Relaxed crystal structures

Mg2Ti5C3 (R-3m), relaxed in PBEsol:
{"group": "R-3m", "cell": {"a": 3.074, "c": 51.776}, "sites": [["Mg", "6c", 0, 0, 0.0952], ["Ti", "3a", 0, 0, 0], ["Ti", "6c", 0, 0, 0.1882], ["Ti", "6c", 0, 0, 0.2885], ["C", "3b", 0, 0, 0.5], ["C", "6c", 0, 0, 0.3581]]}
